Relaxed structures from a DFT study of interstitial O at the coincidence interface of C54 TiSi2(001) with bcc Ta(110)

They can include metastable forms and reference structures, such as a clean host or a free molecule. Learned potentials proposed many of the starting structures, and made any amorphous part.

A periodic cell (OSi72Ta60Ti36), relaxed in r2SCAN with the first 33 atoms held:
169
Lattice="7.1153 4.1324 0 -7.2 12.3972 0 -0.6965 -0.1469 22.2986" pbc="T T T"
Ta 2.035 4.507 18.835
Ta 0.564 1.54 19.219
Ta -2.115 6.433 19.221
Ta 0.659 7.025 19.24
Ta 3.507 7.469 19.218
Ta -0.79 9.544 19.167
Ta -2.353 11.867 19.162
Ta -3.794 14.383 19.241
Ta -1.022 14.981 19.207
Ta -0.773 4.052 19.287
Ta 4.842 4.965 19.277
Ta -3.633 8.828 19.296
Ta 0.491 12.584 19.294
Ta 2.095 10.055 19.424
Ta -5.242 11.346 19.424
Si 4.44 3.232 21.324
Si -0.367 5.791 21.334
Si -2.848 10.268 21.32
Si -0.292 11.151 21.319
Si 2.057 1.671 21.457
Si -0.278 2.968 21.527
Ti 2.036 4.512 21.451
Si 4.355 6.055 21.519
Si -3.042 7.256 21.472
Si 2.013 7.353 21.452
Si -0.079 14.169 21.454
Ti -0.282 0.277 21.595
Ti -2.762 4.611 21.595
Ti -0.439 8.493 21.567
Ti -2.695 12.928 21.564
Ti -5.122 8.642 21.68
Si 1.973 9.988 21.915
Si -5.097 11.433 21.916
Si 3.968 3.996 1.302
Si 1.475 5.32 1.299
Ti -0.871 6.702 1.334
Ti -0.881 15.016 1.307
Ti 1.565 2.577 1.4
Si -0.782 3.962 1.386
Si 6.228 5.363 1.365
Ti 3.878 6.744 1.39
Si 1.523 8.108 1.376
Si -0.938 9.441 1.367
Si -0.813 12.272 1.354
Si -3.279 13.608 1.378
Si -3.214 8.124 1.48
Si 3.897 9.45 1.514
Ti -3.167 10.842 1.529
Ti 1.417 10.874 1.513
Si -5.642 12.27 1.516
Si 1.457 13.597 1.462
Ti -0.868 2.589 3.547
Ti 3.891 2.616 3.515
Si 1.545 4.008 3.521
Si 6.305 3.99 3.49
Si -0.914 5.318 3.534
Si 3.825 5.32 3.49
Ti 1.495 6.708 3.499
Si -0.844 8.118 3.521
Ti -0.883 10.868 3.526
Si -0.928 13.62 3.474
Si 1.491 1.231 3.586
Ti -3.241 6.717 3.589
Si 3.908 8.104 3.583
Si 1.463 9.427 3.562
Si -3.275 9.453 3.627
Ti -5.629 10.858 3.589
Si -3.241 12.282 3.581
Si 1.531 12.262 3.579
Ti 5.061 4.669 5.614
Si 2.705 6.054 5.645
Si 0.279 7.394 5.65
Si -6.893 11.59 5.637
Ti 0.284 12.939 5.634
Si -2.083 14.265 5.602
Si 0.353 1.937 5.71
Si 2.652 3.269 5.67
Ti 0.307 4.661 5.7
Si -2.004 6.044 5.739
Si -4.466 7.422 5.663
Si 5.006 7.394 5.704
Ti -2.046 8.777 5.745
Ti 2.67 8.783 5.708
Si -4.405 10.205 5.707
Si 0.338 10.199 5.655
Si -2.112 11.528 5.702
Ti -4.48 12.935 5.699
Si 5.132 3.217 7.63
Si 0.276 14.352 7.671
Ti 2.51 4.682 7.807
Si 5.024 6.003 7.79
Si 0.198 6.129 7.773
Si 2.546 7.335 7.838
Ti -4.297 8.784 7.788
Ti 0.356 8.865 7.785
Si 2.714 10.267 7.787
Si -4.476 11.552 7.85
Si 0.301 11.575 7.782
Ti -2.09 12.952 7.846
Ti 0.327 0.52 7.861
Si 2.712 1.926 7.854
Si 0.18 3.254 7.882
Ti -2.199 4.616 7.937
Si -2.11 7.301 7.926
Si -1.937 10.224 7.887
Si 3.973 3.824 9.545
Si -5.682 9.578 9.598
Si 2.856 8.867 9.795
Ti -0.913 14.971 9.843
Ti 1.53 11.048 9.931
Ti -3.148 11.091 9.943
Ti 1.346 2.328 9.964
Ti 3.796 6.493 9.962
Ti 0.851 7.117 9.975
Si -0.673 12.373 10.047
Si -1.049 3.702 10.069
Si 6.052 5.165 10.08
Si -1.597 6.095 10.097
Si -5.658 12.041 10.111
Si -3.288 13.762 10.132
Si -0.678 9.46 10.198
Si -3.522 8.57 10.345
Si 1.948 4.717 10.485
Ta 4.235 3.606 12.063
Ta 1.506 8.883 12.147
Ta -5.817 9.838 12.098
Ta -2.862 4.824 12.166
Ta -0.134 5.149 12.158
Ta -1.398 7.774 12.183
Ta -1.45 2.376 12.286
O 0.725 7.014 12.328
Ta -0.203 11.028 12.255
Ta -7.219 12.329 12.285
Ta -4.39 12.796 12.258
Ta -1.618 13.442 12.276
Ta -4.325 7.32 12.406
Ta -2.927 10.207 12.416
Ta 1.493 2.962 12.539
Ta 2.742 6.111 12.49
Ta 0.637 7.027 14.542
Ta -0.77 3.925 14.614
Ta 2.086 4.487 14.648
Ta 4.909 5.037 14.578
Ta -2.175 6.406 14.575
Ta 3.542 7.6 14.637
Ta -0.803 9.469 14.615
Ta -5.138 11.31 14.606
Ta -2.28 11.921 14.624
Ta 0.584 12.492 14.601
Ta -3.682 14.374 14.574
Ta -0.875 14.946 14.593
Ta 0.63 1.377 14.663
Ta -3.682 8.875 14.664
Ta 2.034 10.023 14.657
Ta -1.502 2.425 16.93
Ta 1.318 2.916 16.871
Ta 4.198 3.512 16.877
Ta -2.903 4.936 16.909
Ta -0.081 5.495 16.885
Ta 2.799 6.083 16.857
Ta -1.488 7.936 16.887
Ta 1.343 8.56 16.928
Ta -3.007 10.392 16.912
Ta -0.112 10.998 16.919
Ta -7.299 12.32 16.903
Ta -4.455 12.828 16.929
Ta -1.608 13.447 16.878
Ta -4.387 7.393 16.971
Ta -5.846 9.861 16.957

A periodic cell (OSi72Ta60Ti36), relaxed in r2SCAN with the first 33 atoms held:
169
Lattice="7.1153 4.1324 0 -7.2 12.3972 0 -0.6965 -0.1469 22.2986" pbc="T T T"
Ta 2.035 4.507 18.835
Ta 0.564 1.54 19.219
Ta -2.115 6.433 19.221
Ta 0.659 7.025 19.24
Ta 3.507 7.469 19.218
Ta -0.79 9.544 19.167
Ta -2.353 11.867 19.162
Ta -3.794 14.383 19.241
Ta -1.022 14.981 19.207
Ta -0.773 4.052 19.287
Ta 4.842 4.965 19.277
Ta -3.633 8.828 19.296
Ta 0.491 12.584 19.294
Ta 2.095 10.055 19.424
Ta -5.242 11.346 19.424
Si 4.44 3.232 21.324
Si -0.367 5.791 21.334
Si -2.848 10.268 21.32
Si -0.292 11.151 21.319
Si 2.057 1.671 21.457
Si -0.278 2.968 21.527
Ti 2.036 4.512 21.451
Si 4.355 6.055 21.519
Si -3.042 7.256 21.472
Si 2.013 7.353 21.452
Si -0.079 14.169 21.454
Ti -0.282 0.277 21.595
Ti -2.762 4.611 21.595
Ti -0.439 8.493 21.567
Ti -2.695 12.928 21.564
Ti -5.122 8.642 21.68
Si 1.973 9.988 21.915
Si -5.097 11.433 21.916
Si 3.972 3.996 1.298
Si 1.48 5.319 1.292
Ti -0.867 6.701 1.33
Si -0.807 12.272 1.347
Ti -0.877 15.015 1.306
Ti 1.57 2.572 1.394
Si -0.779 3.96 1.384
Si 6.233 5.363 1.367
Ti 3.882 6.744 1.389
Si 1.528 8.109 1.372
Si -0.935 9.443 1.359
Si -3.274 13.606 1.373
Si -3.212 8.12 1.482
Si 3.899 9.451 1.516
Ti -3.164 10.838 1.525
Ti 1.42 10.873 1.512
Si -5.639 12.268 1.515
Si 1.46 13.594 1.463
Ti -0.852 2.589 3.548
Ti 3.905 2.613 3.505
Si 1.566 4.003 3.501
Si 6.316 3.988 3.492
Si -0.903 5.322 3.531
Si 3.842 5.316 3.486
Ti 1.511 6.704 3.486
Si -0.838 8.118 3.506
Ti -0.867 10.865 3.516
Si -0.917 13.617 3.471
Si 1.503 1.23 3.583
Ti -3.225 6.715 3.6
Si 3.925 8.101 3.586
Si 1.481 9.425 3.558
Si -3.262 9.453 3.625
Ti -5.619 10.856 3.587
Si -3.231 12.278 3.57
Si 1.549 12.259 3.582
Ti 5.076 4.677 5.617
Si 2.721 6.055 5.634
Si 0.297 7.414 5.609
Si 0.352 10.197 5.647
Si -6.878 11.586 5.641
Ti 0.291 12.935 5.632
Si -2.071 14.275 5.594
Si 0.371 1.928 5.715
Si -2.093 3.265 5.715
Si 2.667 3.262 5.66
Ti 0.328 4.629 5.656
Si -4.46 7.403 5.678
Ti -2.036 8.757 5.738
Ti 2.688 8.784 5.709
Si -4.399 10.191 5.7
Si -2.099 11.519 5.677
Ti -4.463 12.924 5.685
Si -1.99 6.023 5.77
Si 5.136 3.227 7.636
Si 0.258 6.092 7.64
Si 0.294 14.345 7.679
Si 2.753 1.913 7.833
Ti 2.538 4.683 7.798
Si 5.053 6.016 7.8
Si 2.568 7.339 7.835
Ti -4.285 8.768 7.786
Ti 0.359 8.859 7.773
Si -1.936 10.214 7.837
Si 2.735 10.245 7.808
Si -4.463 11.544 7.83
Si 0.301 11.57 7.776
Ti -2.075 12.942 7.813
Ti 0.35 0.516 7.869
Si 0.199 3.255 7.908
Ti -2.16 4.624 7.987
Si -2.024 7.318 8.019
Si 3.977 3.84 9.563
Si -5.644 9.553 9.619
Si 2.775 8.832 9.842
Ti -0.871 15.029 9.835
Ti 0.713 7.056 9.859
Ti -3.17 10.981 9.881
Ti 1.48 11.006 9.926
Ti 1.44 2.304 9.958
Ti 3.82 6.531 9.96
Si -0.713 12.416 9.998
Si 6.056 5.223 10.088
Si -5.59 12.016 10.149
Si -3.195 13.736 10.08
Si -0.894 3.825 10.18
Si -1.809 6.157 10.238
Si -0.698 9.403 10.201
Si -3.482 8.411 10.257
Si 1.898 4.769 10.454
Ta 4.221 3.689 12.074
Ta -5.838 9.859 12.115
Ta -2.902 4.802 12.194
Ta -0.083 5.464 12.234
Ta -1.44 7.81 12.219
Ta 1.319 8.609 12.155
Ta -1.437 2.427 12.3
Ta -0.28 11.034 12.255
Ta -7.194 12.391 12.284
Ta -4.3 12.864 12.265
Ta -1.48 13.711 12.278
Ta -4.409 7.242 12.364
Ta -3.094 9.98 12.382
Ta 1.407 3.085 12.482
Ta 2.738 6.142 12.453
O -2.362 11.859 12.528
Ta 0.651 1.433 14.638
Ta -0.775 3.969 14.615
Ta 2.086 4.522 14.623
Ta 4.925 5.078 14.585
Ta -2.226 6.393 14.591
Ta 0.621 7.025 14.568
Ta 3.518 7.604 14.627
Ta -0.849 9.431 14.62
Ta 1.969 9.995 14.633
Ta -5.148 11.33 14.618
Ta -2.298 11.932 14.624
Ta 0.553 12.483 14.613
Ta -3.689 14.435 14.575
Ta -0.85 15.007 14.622
Ta -3.737 8.836 14.687
Ta -1.501 2.441 16.933
Ta 1.315 2.924 16.861
Ta 4.199 3.527 16.878
Ta -2.918 4.934 16.914
Ta -0.098 5.5 16.885
Ta 2.804 6.089 16.858
Ta -1.521 7.933 16.898
Ta 1.332 8.561 16.92
Ta -3.025 10.386 16.939
Ta -0.146 11.001 16.921
Ta -7.29 12.348 16.907
Ta -4.444 12.842 16.929
Ta -1.6 13.468 16.906
Ta -4.418 7.372 16.977
Ta -5.849 9.868 16.97

A periodic cell (OSi72Ta60Ti36), relaxed in r2SCAN with the first 33 atoms held:
169
Lattice="7.1153 4.1324 0 -7.2 12.3972 0 -0.6965 -0.1469 22.2986" pbc="T T T"
Ta 2.035 4.507 18.835
Ta 0.564 1.54 19.219
Ta -2.115 6.433 19.221
Ta 0.659 7.025 19.24
Ta 3.507 7.469 19.218
Ta -0.79 9.544 19.167
Ta -2.353 11.867 19.162
Ta -3.794 14.383 19.241
Ta -1.022 14.981 19.207
Ta -0.773 4.052 19.287
Ta 4.842 4.965 19.277
Ta -3.633 8.828 19.296
Ta 0.491 12.584 19.294
Ta 2.095 10.055 19.424
Ta -5.242 11.346 19.424
Si 4.44 3.232 21.324
Si -0.367 5.791 21.334
Si -2.848 10.268 21.32
Si -0.292 11.151 21.319
Si 2.057 1.671 21.457
Si -0.278 2.968 21.527
Ti 2.036 4.512 21.451
Si 4.355 6.055 21.519
Si -3.042 7.256 21.472
Si 2.013 7.353 21.452
Si -0.079 14.169 21.454
Ti -0.282 0.277 21.595
Ti -2.762 4.611 21.595
Ti -0.439 8.493 21.567
Ti -2.695 12.928 21.564
Ti -5.122 8.642 21.68
Si 1.973 9.988 21.915
Si -5.097 11.433 21.916
Si 3.976 3.988 1.294
Si 1.485 5.316 1.292
Ti -0.861 6.702 1.331
Ti -0.875 15.011 1.305
Ti 1.572 2.569 1.394
Si -0.776 3.96 1.381
Si 6.238 5.359 1.366
Ti 3.887 6.743 1.387
Si 1.532 8.111 1.368
Si -0.93 9.442 1.368
Si -0.804 12.27 1.351
Si -3.272 13.6 1.379
Si -3.208 8.122 1.483
Si 3.905 9.454 1.514
Ti -3.16 10.839 1.529
Ti 1.425 10.874 1.515
Si -5.636 12.264 1.518
Si 1.466 13.597 1.465
Ti -0.838 2.587 3.542
Ti 3.922 2.61 3.509
Si 1.577 3.999 3.499
Si 6.335 3.982 3.489
Si -0.893 5.32 3.528
Si 3.868 5.308 3.471
Ti 1.523 6.701 3.48
Si -0.822 8.117 3.514
Ti -0.857 10.866 3.527
Si -0.904 13.617 3.477
Si 1.52 1.225 3.586
Ti -3.214 6.713 3.597
Si 3.936 8.1 3.58
Si 1.489 9.423 3.559
Si -3.246 9.451 3.636
Ti -5.599 10.853 3.595
Si -3.21 12.279 3.582
Si 1.555 12.261 3.579
Ti 5.089 4.66 5.609
Si 2.734 6.016 5.601
Si 0.324 7.401 5.615
Si -6.866 11.581 5.639
Ti 0.312 12.938 5.636
Si -2.056 14.261 5.607
Si 0.381 1.923 5.708
Si 2.675 3.245 5.656
Si -2.078 3.256 5.704
Ti 0.335 4.627 5.658
Si -4.433 7.44 5.666
Ti 2.708 8.785 5.698
Si -4.37 10.2 5.722
Si 0.378 10.206 5.656
Si -2.085 11.521 5.709
Ti -4.451 12.916 5.7
Si -1.979 6.033 5.767
Ti -2.004 8.774 5.754
Si 5.155 3.218 7.636
Si 0.261 6.075 7.667
Si 2.584 7.234 7.733
Si 0.305 14.353 7.679
Si 2.757 1.91 7.838
Ti 2.55 4.658 7.785
Si 5.089 5.997 7.784
Ti -4.25 8.776 7.813
Ti 0.425 8.861 7.776
Si 2.785 10.296 7.769
Si 0.328 11.575 7.779
Ti 0.367 0.508 7.859
Si 0.206 3.247 7.896
Si -1.889 10.209 7.915
Si -4.436 11.544 7.874
Ti -2.044 12.942 7.858
Ti -2.167 4.604 7.973
Si -2.001 7.322 7.972
Si 3.99 3.832 9.553
Si 2.757 8.751 9.61
Si -5.668 9.556 9.609
Ti -0.897 14.967 9.85
Ti 1.428 2.316 9.948
Ti 3.848 6.51 9.921
Ti 0.806 7.082 9.863
Ti 1.557 11.028 9.934
Ti -3.107 11.065 9.979
Si 6.082 5.175 10.07
Si -5.639 12.032 10.127
Si -0.654 12.347 10.077
Si -3.259 13.756 10.128
Si -0.898 3.796 10.185
Si -1.584 6.129 10.156
Si -0.634 9.419 10.183
Si -3.527 8.582 10.384
Si 1.934 4.762 10.47
O 2.73 9.793 11.103
Ta 4.174 3.576 12.063
Ta -5.878 9.825 12.105
Ta -2.795 4.82 12.236
Ta -1.508 7.85 12.188
Ta 1.306 8.61 12.215
Ta -1.439 2.392 12.281
Ta -0.045 5.505 12.25
Ta -0.253 10.986 12.285
Ta -7.253 12.333 12.284
Ta -4.445 12.878 12.265
Ta -1.655 13.426 12.283
Ta 2.761 6.175 12.444
Ta 1.369 3.08 12.479
Ta -4.408 7.323 12.45
Ta -3.045 10.262 12.483
Ta 0.607 1.418 14.639
Ta -0.787 3.977 14.601
Ta 2.072 4.524 14.618
Ta 4.896 5.047 14.564
Ta -2.224 6.429 14.579
Ta 0.621 7.024 14.587
Ta 3.522 7.603 14.638
Ta -0.849 9.451 14.615
Ta -5.183 11.348 14.604
Ta -2.318 11.942 14.642
Ta 0.542 12.485 14.605
Ta -3.726 14.408 14.562
Ta -0.911 14.955 14.592
Ta -3.732 8.898 14.682
Ta 1.984 10.008 14.675
Ta -1.506 2.436 16.922
Ta 1.301 2.93 16.858
Ta 4.185 3.519 16.866
Ta -2.919 4.94 16.911
Ta -0.098 5.501 16.888
Ta 2.803 6.084 16.858
Ta -1.521 7.943 16.896
Ta 1.329 8.556 16.931
Ta -3.032 10.407 16.924
Ta -0.137 11.003 16.921
Ta -7.311 12.332 16.896
Ta -4.474 12.847 16.924
Ta -1.623 13.456 16.881
Ta -4.414 7.394 16.981
Ta -5.867 9.871 16.961

A periodic cell (OSi72Ta60Ti36), relaxed in r2SCAN with the first 33 atoms held:
169
Lattice="7.1153 4.1324 0 -7.2 12.3972 0 -0.6965 -0.1469 22.2986" pbc="T T T"
Ta 2.035 4.507 18.835
Ta 0.564 1.54 19.219
Ta -2.115 6.433 19.221
Ta 0.659 7.025 19.24
Ta 3.507 7.469 19.218
Ta -0.79 9.544 19.167
Ta -2.353 11.867 19.162
Ta -3.794 14.383 19.241
Ta -1.022 14.981 19.207
Ta -0.773 4.052 19.287
Ta 4.842 4.965 19.277
Ta -3.633 8.828 19.296
Ta 0.491 12.584 19.294
Ta 2.095 10.055 19.424
Ta -5.242 11.346 19.424
Si 4.44 3.232 21.324
Si -0.367 5.791 21.334
Si -2.848 10.268 21.32
Si -0.292 11.151 21.319
Si 2.057 1.671 21.457
Si -0.278 2.968 21.527
Ti 2.036 4.512 21.451
Si 4.355 6.055 21.519
Si -3.042 7.256 21.472
Si 2.013 7.353 21.452
Si -0.079 14.169 21.454
Ti -0.282 0.277 21.595
Ti -2.762 4.611 21.595
Ti -0.439 8.493 21.567
Ti -2.695 12.928 21.564
Ti -5.122 8.642 21.68
Si 1.973 9.988 21.915
Si -5.097 11.433 21.916
Si 3.982 4.013 1.302
Si 1.494 5.336 1.301
Ti -0.855 6.718 1.327
Ti -0.866 15.033 1.306
Ti 1.579 2.594 1.402
Si -0.767 3.975 1.376
Si 6.244 5.377 1.365
Ti 3.894 6.757 1.388
Si 1.535 8.123 1.368
Si -0.923 9.46 1.363
Si -0.798 12.291 1.35
Si -3.265 13.627 1.38
Si -3.197 8.147 1.467
Si 3.917 9.466 1.504
Ti -3.151 10.865 1.521
Ti 1.432 10.895 1.507
Si -5.628 12.29 1.515
Si 1.474 13.62 1.459
Ti -0.828 2.609 3.534
Ti 3.922 2.639 3.518
Si 1.581 4.032 3.524
Si 6.338 4.011 3.492
Si -0.871 5.338 3.528
Si 3.857 5.338 3.495
Ti 1.536 6.73 3.494
Si -0.807 8.132 3.503
Si 1.497 9.45 3.55
Ti -0.858 10.888 3.522
Si -0.903 13.644 3.477
Si 1.524 1.252 3.589
Ti -3.212 6.741 3.561
Si 3.946 8.122 3.563
Si -3.254 9.48 3.609
Ti -5.603 10.88 3.586
Si -3.211 12.306 3.577
Si 1.546 12.284 3.566
Ti 5.105 4.7 5.619
Si 0.332 7.436 5.645
Si -4.404 7.489 5.627
Si 0.386 10.235 5.64
Si -6.853 11.616 5.641
Ti 0.324 12.972 5.632
Si -2.043 14.303 5.609
Si 0.395 1.965 5.707
Si -2.058 3.287 5.674
Si 2.694 3.302 5.678
Ti 0.35 4.694 5.713
Si -1.972 6.098 5.685
Si 2.748 6.103 5.657
Ti -1.992 8.832 5.694
Ti 2.722 8.822 5.677
Si -4.361 10.246 5.701
Si -2.076 11.564 5.701
Ti -4.438 12.962 5.699
Si 5.16 3.256 7.648
Si 2.75 10.342 7.705
Si 0.322 14.381 7.68
Si 2.772 1.95 7.841
Ti -2.041 4.671 7.847
Ti 2.576 4.74 7.819
Si 5.102 6.068 7.779
Si 0.266 6.181 7.785
Si -2.024 7.388 7.822
Si 2.662 7.453 7.838
Ti -4.25 8.817 7.773
Ti 0.415 8.904 7.773
Si 0.333 11.61 7.779
Ti 0.369 0.543 7.862
Si 0.267 3.272 7.9
Si -1.891 10.227 7.886
Si -4.431 11.575 7.863
Ti -2.041 12.976 7.853
Si 4.03 3.902 9.579
Si -5.64 9.556 9.6
Si 3.411 9.269 9.658
Ti 1.548 10.987 9.91
Ti -0.888 14.983 9.851
Ti 1.454 2.325 9.955
Ti 3.864 6.629 9.957
Ti 1.008 7.209 9.959
Ti -3.104 11.063 9.96
Si 6.099 5.215 10.09
Si -1.419 6.115 10.072
Si -5.631 12.034 10.119
Si -0.643 12.36 10.05
Si -3.248 13.767 10.121
Si -0.87 3.762 10.189
Si -0.585 9.399 10.202
Si -3.516 8.521 10.335
Si 1.929 4.745 10.467
O 2.583 7.662 11.222
Ta 4.181 3.527 12.078
Ta -5.846 9.81 12.093
Ta -2.945 4.787 12.173
Ta -1.513 7.802 12.171
Ta -1.436 2.383 12.329
Ta -0.087 5.441 12.267
Ta -0.229 10.993 12.261
Ta -7.239 12.322 12.284
Ta -4.424 12.854 12.256
Ta -1.632 13.417 12.271
Ta -4.393 7.228 12.383
Ta 1.171 8.632 12.396
Ta -3.02 10.232 12.443
Ta 1.374 3.052 12.495
Ta 2.739 6.074 12.519
Ta 0.614 1.39 14.643
Ta -0.803 3.938 14.625
Ta 4.895 5.011 14.579
Ta -2.221 6.399 14.582
Ta 0.605 6.984 14.619
Ta -3.73 8.854 14.638
Ta -0.852 9.426 14.619
Ta -5.165 11.318 14.59
Ta -2.309 11.918 14.625
Ta 0.549 12.473 14.598
Ta -3.71 14.372 14.566
Ta -0.893 14.933 14.591
Ta 2.054 4.462 14.663
Ta 3.502 7.567 14.686
Ta 1.985 10.003 14.681
Ta -1.504 2.418 16.932
Ta 1.307 2.9 16.877
Ta 4.193 3.495 16.875
Ta -2.924 4.932 16.922
Ta -0.107 5.48 16.895
Ta 2.805 6.066 16.878
Ta -1.527 7.93 16.903
Ta 1.327 8.551 16.941
Ta -3.024 10.389 16.904
Ta -0.136 10.996 16.92
Ta -7.303 12.313 16.899
Ta -4.465 12.824 16.923
Ta -1.618 13.441 16.878
Ta -4.411 7.389 16.975
Ta -5.86 9.859 16.952

A periodic cell (OSi72Ta60Ti36), relaxed in r2SCAN with the first 33 atoms held:
169
Lattice="7.1153 4.1324 0 -7.2 12.3972 0 -0.6965 -0.1469 22.2986" pbc="T T T"
Ta 2.035 4.507 18.835
Ta 0.564 1.54 19.219
Ta -2.115 6.433 19.221
Ta 0.659 7.025 19.24
Ta 3.507 7.469 19.218
Ta -0.79 9.544 19.167
Ta -2.353 11.867 19.162
Ta -3.794 14.383 19.241
Ta -1.022 14.981 19.207
Ta -0.773 4.052 19.287
Ta 4.842 4.965 19.277
Ta -3.633 8.828 19.296
Ta 0.491 12.584 19.294
Ta 2.095 10.055 19.424
Ta -5.242 11.346 19.424
Si 4.44 3.232 21.324
Si -0.367 5.791 21.334
Si -2.848 10.268 21.32
Si -0.292 11.151 21.319
Si 2.057 1.671 21.457
Si -0.278 2.968 21.527
Ti 2.036 4.512 21.451
Si 4.355 6.055 21.519
Si -3.042 7.256 21.472
Si 2.013 7.353 21.452
Si -0.079 14.169 21.454
Ti -0.282 0.277 21.595
Ti -2.762 4.611 21.595
Ti -0.439 8.493 21.567
Ti -2.695 12.928 21.564
Ti -5.122 8.642 21.68
Si 1.973 9.988 21.915
Si -5.097 11.433 21.916
Si 3.968 3.993 1.299
Si 1.477 5.316 1.292
Ti -0.871 6.697 1.329
Si -0.813 12.265 1.346
Ti -0.885 15.01 1.306
Ti 1.564 2.567 1.396
Si -0.784 3.955 1.384
Si 6.229 5.356 1.368
Ti 3.879 6.739 1.389
Si 1.525 8.103 1.371
Si -0.941 9.436 1.358
Si -3.279 13.599 1.373
Si -3.216 8.112 1.483
Si 3.893 9.446 1.517
Ti -3.17 10.831 1.525
Ti 1.414 10.869 1.51
Si -5.645 12.259 1.517
Si 1.454 13.589 1.461
Ti -0.862 2.585 3.547
Ti 3.892 2.607 3.503
Si 1.555 4 3.502
Si 6.304 3.983 3.493
Si -0.912 5.318 3.533
Si 3.835 5.311 3.49
Ti 1.504 6.7 3.489
Si -0.847 8.111 3.508
Ti -0.88 10.858 3.514
Si -0.934 13.611 3.468
Si 1.49 1.223 3.583
Ti -3.235 6.709 3.602
Si 3.921 8.093 3.585
Si -3.273 9.445 3.628
Si 1.47 9.421 3.554
Ti -5.631 10.845 3.59
Si -3.244 12.271 3.569
Si 1.537 12.251 3.582
Ti 5.065 4.669 5.627
Si 2.714 6.052 5.64
Si 0.288 7.403 5.615
Si 0.339 10.191 5.64
Si -6.894 11.569 5.642
Ti 0.27 12.925 5.625
Si -2.09 14.269 5.591
Si 0.355 1.923 5.712
Si 2.654 3.257 5.659
Ti 0.32 4.627 5.662
Si -4.474 7.401 5.682
Si 5.014 7.392 5.721
Ti -2.046 8.751 5.741
Ti 2.678 8.773 5.699
Si -4.413 10.17 5.718
Si -2.12 11.496 5.672
Ti -4.484 12.908 5.684
Si -2 6.015 5.765
Si 5.094 3.212 7.654
Si 0.274 6.084 7.655
Si 0.19 14.324 7.671
Si 2.729 1.911 7.814
Ti 2.547 4.677 7.8
Si 5.051 6.012 7.807
Si 2.571 7.346 7.843
Ti -4.318 8.74 7.83
Ti 0.343 8.858 7.762
Si -1.991 10.21 7.848
Si 2.755 10.212 7.773
Si -4.521 11.523 7.833
Si 0.25 11.572 7.759
Ti -2.147 12.922 7.795
Ti 0.319 0.507 7.858
Si 0.201 3.25 7.907
Ti -2.139 4.63 8.006
Si -2.016 7.323 8.024
Si 3.966 3.838 9.591
Si -5.677 9.681 9.601
Ti 1.493 10.975 9.83
Ti 1.459 2.304 9.941
Ti 0.733 7.073 9.866
Si 2.833 8.854 9.854
Ti -3.278 10.998 9.924
Si -0.907 12.292 9.932
Ti -0.91 14.953 9.876
Ti 3.824 6.541 9.973
Si 6.076 5.193 10.083
Si -3.23 13.709 10.116
Si -0.846 3.817 10.219
Si -3.154 8.403 10.156
Si -0.647 9.476 10.214
Si -5.716 12.08 10.156
Si -1.831 6.192 10.304
Si 1.872 4.767 10.447
O 1.394 12.161 11.379
Ta 4.15 3.529 12.095
Ta -2.851 4.775 12.211
Ta -0.066 5.491 12.249
Ta 1.398 8.587 12.165
Ta -5.808 9.937 12.213
Ta -1.463 2.388 12.303
Ta -1.357 7.907 12.251
Ta -0.117 11.07 12.273
Ta -7.286 12.359 12.316
Ta -4.435 12.878 12.271
Ta -1.616 13.451 12.273
Ta -4.128 7.264 12.35
Ta -2.941 10.281 12.39
Ta 1.34 3.064 12.47
Ta 2.747 6.083 12.47
Ta -0.778 3.96 14.623
Ta 2.075 4.5 14.626
Ta 4.894 5.03 14.583
Ta -2.185 6.425 14.605
Ta 0.648 7.041 14.586
Ta 3.527 7.596 14.631
Ta -3.674 8.9 14.619
Ta -0.788 9.478 14.628
Ta 2.039 10.033 14.603
Ta -5.135 11.365 14.625
Ta -2.274 11.935 14.606
Ta -3.711 14.391 14.572
Ta -0.883 14.954 14.61
Ta 0.619 1.417 14.654
Ta 0.6 12.503 14.665
Ta -1.503 2.433 16.932
Ta 1.306 2.924 16.867
Ta 4.188 3.508 16.874
Ta -2.909 4.939 16.915
Ta -0.096 5.508 16.887
Ta 2.807 6.085 16.855
Ta -1.495 7.955 16.897
Ta 1.352 8.572 16.925
Ta -3 10.406 16.915
Ta -0.107 11.002 16.924
Ta -7.305 12.329 16.907
Ta -4.463 12.84 16.933
Ta -1.608 13.449 16.885
Ta -4.385 7.399 16.953
Ta -5.836 9.877 16.973
